Relaxed structures: Fm-3m NiO(100) on P42/mnm TiO2(100)

3 cells of NiO(100) on 4 of TiO2(100), with [01-1] along [001]; the film is strained by +4.2% and +0.9% in the plane and −1.1% along its normal. The learned potential PET-MAD placed the film on the substrate, for up to three pairs of terminations. DFT then relaxed up to 6 Å on each side of the interface, with the rest of the substrate held and the rest of the film rigid, and the same atoms of each slab alone.

The strained slab of Fm-3m NiO(100) alone (54 Ni and 54 O atoms), relaxed in r2SCAN+rVV10:
108
Lattice="5.9148 0 0 0 9.175 0 0 0 30.24" pbc="T T F"
Ni 1.494 0.223 6.934
Ni 4.452 0.223 6.934
O 0.011 1.752 6.917
O 2.968 1.752 6.917
Ni 1.494 3.281 6.934
Ni 4.452 3.281 6.934
O 0.011 4.81 6.916
O 2.968 4.811 6.917
Ni 1.494 6.34 6.934
Ni 4.452 6.34 6.934
O 0.011 7.869 6.916
O 2.968 7.869 6.917
Ni 0.005 1.752 8.945
Ni 2.963 1.752 8.946
Ni 0.005 4.811 8.945
Ni 2.963 4.81 8.945
Ni 0.005 7.869 8.945
Ni 2.963 7.869 8.946
O 1.482 0.223 8.961
O 4.439 0.223 8.961
O 1.482 3.281 8.961
O 4.439 3.281 8.961
O 1.482 6.34 8.961
O 4.439 6.34 8.961
Ni 1.484 0.223 11.01
Ni 4.441 0.223 11.01
O 0.005 1.752 11.012
O 2.963 1.752 11.012
Ni 1.484 3.281 11.01
Ni 4.441 3.281 11.01
O 0.005 4.81 11.012
O 2.963 4.811 11.012
Ni 1.484 6.34 11.01
Ni 4.441 6.34 11.01
O 0.005 7.869 11.012
O 2.963 7.869 11.012
O 1.485 0.223 13.068
O 4.442 0.223 13.068
Ni 0.006 1.752 13.068
Ni 2.963 1.752 13.068
O 1.485 3.281 13.068
O 4.442 3.281 13.068
Ni 0.006 4.81 13.068
Ni 2.963 4.81 13.068
O 1.485 6.34 13.068
O 4.442 6.34 13.068
Ni 0.006 7.869 13.068
Ni 2.963 7.869 13.068
Ni 1.479 0.223 15.12
Ni 4.437 0.223 15.12
O 0.001 1.752 15.12
O 2.958 1.752 15.12
Ni 1.479 3.281 15.12
Ni 4.437 3.281 15.12
O 0.001 4.81 15.12
O 2.958 4.81 15.12
Ni 1.479 6.34 15.12
Ni 4.437 6.34 15.12
O 0.001 7.869 15.12
O 2.958 7.869 15.12
O 1.474 0.223 17.172
O 4.432 0.223 17.172
Ni 2.953 1.752 17.172
Ni 5.91 1.752 17.172
O 1.474 3.281 17.172
O 4.432 3.281 17.172
Ni 2.953 4.81 17.172
Ni 5.91 4.81 17.172
O 1.474 6.34 17.172
O 4.432 6.34 17.172
Ni 2.953 7.869 17.172
Ni 5.91 7.869 17.172
O 2.952 1.752 19.236
O 5.91 1.752 19.238
O 2.952 4.81 19.236
O 5.91 4.81 19.238
O 2.952 7.869 19.236
O 5.91 7.869 19.238
Ni 1.473 0.223 19.253
Ni 4.431 0.223 19.252
Ni 1.473 3.281 19.253
Ni 4.431 3.281 19.252
Ni 1.473 6.34 19.253
Ni 4.431 6.34 19.252
O 1.471 0.223 21.313
O 4.429 0.223 21.311
Ni 2.95 1.752 21.33
Ni 5.907 1.752 21.331
O 1.471 3.281 21.313
O 4.429 3.281 21.311
Ni 2.95 4.81 21.33
Ni 5.907 4.811 21.331
O 1.471 6.339 21.313
O 4.429 6.339 21.311
Ni 2.95 7.869 21.33
Ni 5.907 7.869 21.331
Ni 1.471 0.223 23.4
Ni 4.429 0.223 23.398
O 2.95 1.752 23.418
O 5.908 1.752 23.42
Ni 1.471 3.281 23.4
Ni 4.429 3.281 23.398
O 2.95 4.81 23.418
O 5.908 4.81 23.42
Ni 1.471 6.34 23.4
Ni 4.429 6.34 23.398
O 2.95 7.869 23.418
O 5.908 7.869 23.42
